Relaxed surfaces of BiGaO3 (Pcca)

Miller indices refer to the conventional cell with roughly a = 5.4 Å, b = 5.2 Å, c = 10.0 Å. A slab's termination, or an adsorbate's site, needn't be the most stable one. Unless it was free, the lattice is the bulk crystal's, which may come from another functional.

A (010) slab (12 Bi, 12 Ga and 36 O atoms), relaxed in r2SCAN:
60
Lattice="5.433 0 0 0 9.9691 0 0 0 29.8795" pbc="T T F"
Bi 1.348 1.155 7.605
Bi 1.369 6.139 7.605
O 4.856 0.96 8.275
O 0.719 4.324 8.271
O 3.293 5.944 8.275
O 1.997 9.309 8.271
O 2.293 2.16 9.264
O 0.424 7.144 9.264
Ga 4.005 1.467 9.782
Ga 4.145 6.452 9.782
Ga 1.173 3.591 9.861
Ga 1.543 8.576 9.861
O 5.16 2.672 10.609
O 2.989 7.657 10.609
O 2.195 4.46 11.117
O 0.521 9.445 11.117
O 3.262 0.457 11.153
O 4.888 5.441 11.153
Bi 1.368 1.11 12.384
Bi 4.037 3.889 12.354
Bi 1.349 6.094 12.384
Bi 4.113 8.873 12.354
O 0.55 4.459 13.513
O 2.166 9.443 13.513
O 4.906 0.621 13.553
O 3.244 5.606 13.553
O 2.491 2.326 14.252
O 0.225 7.31 14.252
Ga 3.99 1.438 14.926
Ga 4.16 6.422 14.926
Ga 1.273 3.547 14.954
Ga 1.443 8.532 14.954
O 5.208 2.659 15.628
O 2.942 7.643 15.628
O 2.189 4.363 16.327
O 0.527 9.348 16.327
O 3.267 0.526 16.366
O 4.883 5.51 16.366
Bi 1.32 1.096 17.526
Bi 4.084 3.875 17.495
Bi 1.396 6.08 17.526
Bi 4.065 8.859 17.495
O 0.545 4.528 18.726
O 2.171 9.513 18.726
O 4.912 0.524 18.762
O 3.238 5.509 18.762
O 2.444 2.312 19.27
O 0.273 7.297 19.27
Ga 3.89 1.393 20.018
Ga 4.26 6.378 20.018
Ga 1.288 3.517 20.097
Ga 1.428 8.502 20.097
O 5.009 2.825 20.616
O 3.14 7.81 20.616
O 3.436 0.66 21.609
O 2.14 4.025 21.604
O 4.714 5.645 21.609
O 0.577 9.009 21.604
Bi 4.064 3.83 22.274
Bi 4.085 8.814 22.274

A (010) slab (12 Bi, 12 Ga and 36 O atoms), relaxed in r2SCAN with the first 26 atoms held:
60
Lattice="5.433 0 0 0 9.9691 0 0 0 29.2049" pbc="T T F"
O 4.905 0.519 11.695
O 0.528 4.465 11.695
O 3.245 5.504 11.695
O 2.188 9.45 11.695
O 2.716 2.492 12.37
O 0 7.477 12.37
Ga 4.075 1.422 13.077
Ga 1.358 3.562 13.077
Ga 4.075 6.407 13.077
Ga 1.358 8.547 13.077
O 0 2.492 13.785
O 2.716 7.477 13.785
O 3.245 0.519 14.459
O 2.188 4.465 14.459
O 4.905 5.504 14.459
O 0.528 9.45 14.459
Bi 1.358 1.102 15.647
Bi 4.075 3.882 15.647
Bi 1.358 6.087 15.647
Bi 4.075 8.867 15.647
O 4.905 0.519 16.835
O 0.528 4.465 16.835
O 3.245 5.504 16.835
O 2.188 9.45 16.835
O 2.716 2.492 17.51
O 0 7.477 17.51
O 2.716 2.492 7.055
O 0 7.477 7.055
Ga 3.954 1.567 7.963
Ga 1.479 3.418 7.963
Ga 4.196 6.551 7.963
Ga 1.237 8.402 7.963
O 0 2.492 8.484
O 2.716 7.477 8.484
O 3.241 0.564 9.33
O 2.192 4.421 9.33
O 4.908 5.548 9.33
O 0.525 9.405 9.33
Bi 1.364 1.096 10.575
Bi 4.069 3.889 10.575
Bi 1.353 6.08 10.575
Bi 4.08 8.873 10.575
Ga 4.084 1.405 18.273
Ga 1.349 3.58 18.273
Ga 4.066 6.389 18.273
Ga 1.367 8.564 18.273
O 0 2.492 18.96
O 2.716 7.477 18.96
O 3.163 0.401 19.483
O 2.27 4.584 19.483
O 4.987 5.385 19.483
O 0.446 9.568 19.483
Bi 1.264 0.998 20.888
Bi 4.169 3.987 20.888
Bi 1.452 5.982 20.888
Bi 3.981 8.971 20.888
O 4.847 0.665 21.817
O 0.586 4.32 21.817
O 3.303 5.649 21.817
O 2.13 9.305 21.817

A (001) slab (8 Bi, 8 Ga and 24 O atoms), relaxed in r2SCAN:
40
Lattice="5.1398 0 0 0 5.433 0 0 0 34.3982" pbc="T T F"
O 3.363 2.999 7.376
Bi 4.845 4.094 8.383
Ga 2.669 2.025 8.723
O 0.872 2.16 9.017
O 3.595 0.522 9.299
O 3.563 3.241 10.01
O 0.844 4.826 10.486
Bi 5.003 1.277 10.797
Ga 2.42 4.165 11.165
O 3.282 0.023 12.184
O 1.87 2.731 12.245
Ga 2.516 1.335 13.291
Bi 5.1 3.978 13.593
O 1.108 0.462 14.102
O 3.878 2.118 14.255
O 1.138 3.161 15.222
O 3.898 4.82 15.221
Bi 5.086 1.255 15.806
Ga 2.568 3.91 16.124
O 3.271 2.504 17.133
O 1.869 5.22 17.265
Ga 2.572 1.194 18.274
Bi 0.054 3.971 18.592
O 4.002 0.444 19.177
O 1.242 2.104 19.177
O 1.262 4.834 20.143
O 4.032 3.179 20.296
Bi 0.039 1.261 20.805
Ga 2.624 4.051 21.108
O 3.27 0.014 22.153
O 1.858 2.74 22.215
Ga 2.72 1.449 23.233
Bi 0.137 3.994 23.601
O 4.296 2.109 23.912
O 1.577 0.524 24.388
O 1.545 3.238 25.1
O 4.268 4.876 25.381
Ga 2.47 4.741 25.675
Bi 0.295 1.378 26.016
O 1.777 0.283 27.022

A (101) slab (12 Bi, 12 Ga and 36 O atoms), relaxed in r2SCAN:
60
Lattice="5.1398 0 0 0 11.3534 0 0 0 28.3408" pbc="T T F"
O 1.783 2.418 7.087
O 3.626 7.501 7.62
Bi 4.926 9.063 7.837
Bi 0.377 1.47 8.225
Ga 2.516 3.612 8.212
O 4.288 3.488 8.5
O 1.838 5.268 8.474
O 1.604 11.098 8.571
Ga 2.524 6.921 8.915
O 1.021 7.994 9.146
O 3.993 9.57 9.68
O 1.476 2.862 9.82
Bi 0.037 4.809 9.971
Ga 2.554 10.707 10.068
O 3.252 6.721 10.613
O 3.364 0.838 10.803
Bi 0.03 8.388 11.249
Ga 2.64 2.468 11.292
O 1.331 10.095 11.318
O 4.09 3.589 11.473
O 1.322 5.001 11.966
Ga 2.586 6.291 12.304
Bi 0.014 0.298 12.444
O 4.006 9.779 12.572
O 1.858 2.263 12.962
O 1.83 7.83 13.038
Bi 0.045 4.053 13.437
O 4.02 5.911 13.384
Ga 2.546 9.442 13.671
O 1.206 10.649 14.051
O 3.934 0.704 14.29
Ga 2.594 1.912 14.67
Bi 5.095 7.3 14.903
O 1.119 5.442 14.957
O 3.31 3.524 15.303
O 3.282 9.09 15.379
O 1.134 1.574 15.768
Bi 5.126 11.055 15.896
Ga 2.554 5.062 16.036
O 3.818 6.353 16.375
O 1.05 7.765 16.868
O 3.809 1.258 17.023
Ga 2.499 8.885 17.048
Bi 5.11 2.965 17.092
O 1.776 10.516 17.538
O 1.887 4.633 17.728
Ga 2.585 0.647 18.273
Bi 5.103 6.545 18.37
O 3.664 8.491 18.521
O 1.147 1.783 18.661
O 4.119 3.36 19.195
Ga 2.615 4.432 19.426
O 3.536 0.256 19.77
O 0.852 7.865 19.841
O 3.302 6.086 19.866
Ga 2.624 7.741 20.128
Bi 4.763 9.884 20.116
Bi 0.214 2.29 20.504
O 1.514 3.853 20.721
O 3.357 8.936 21.253
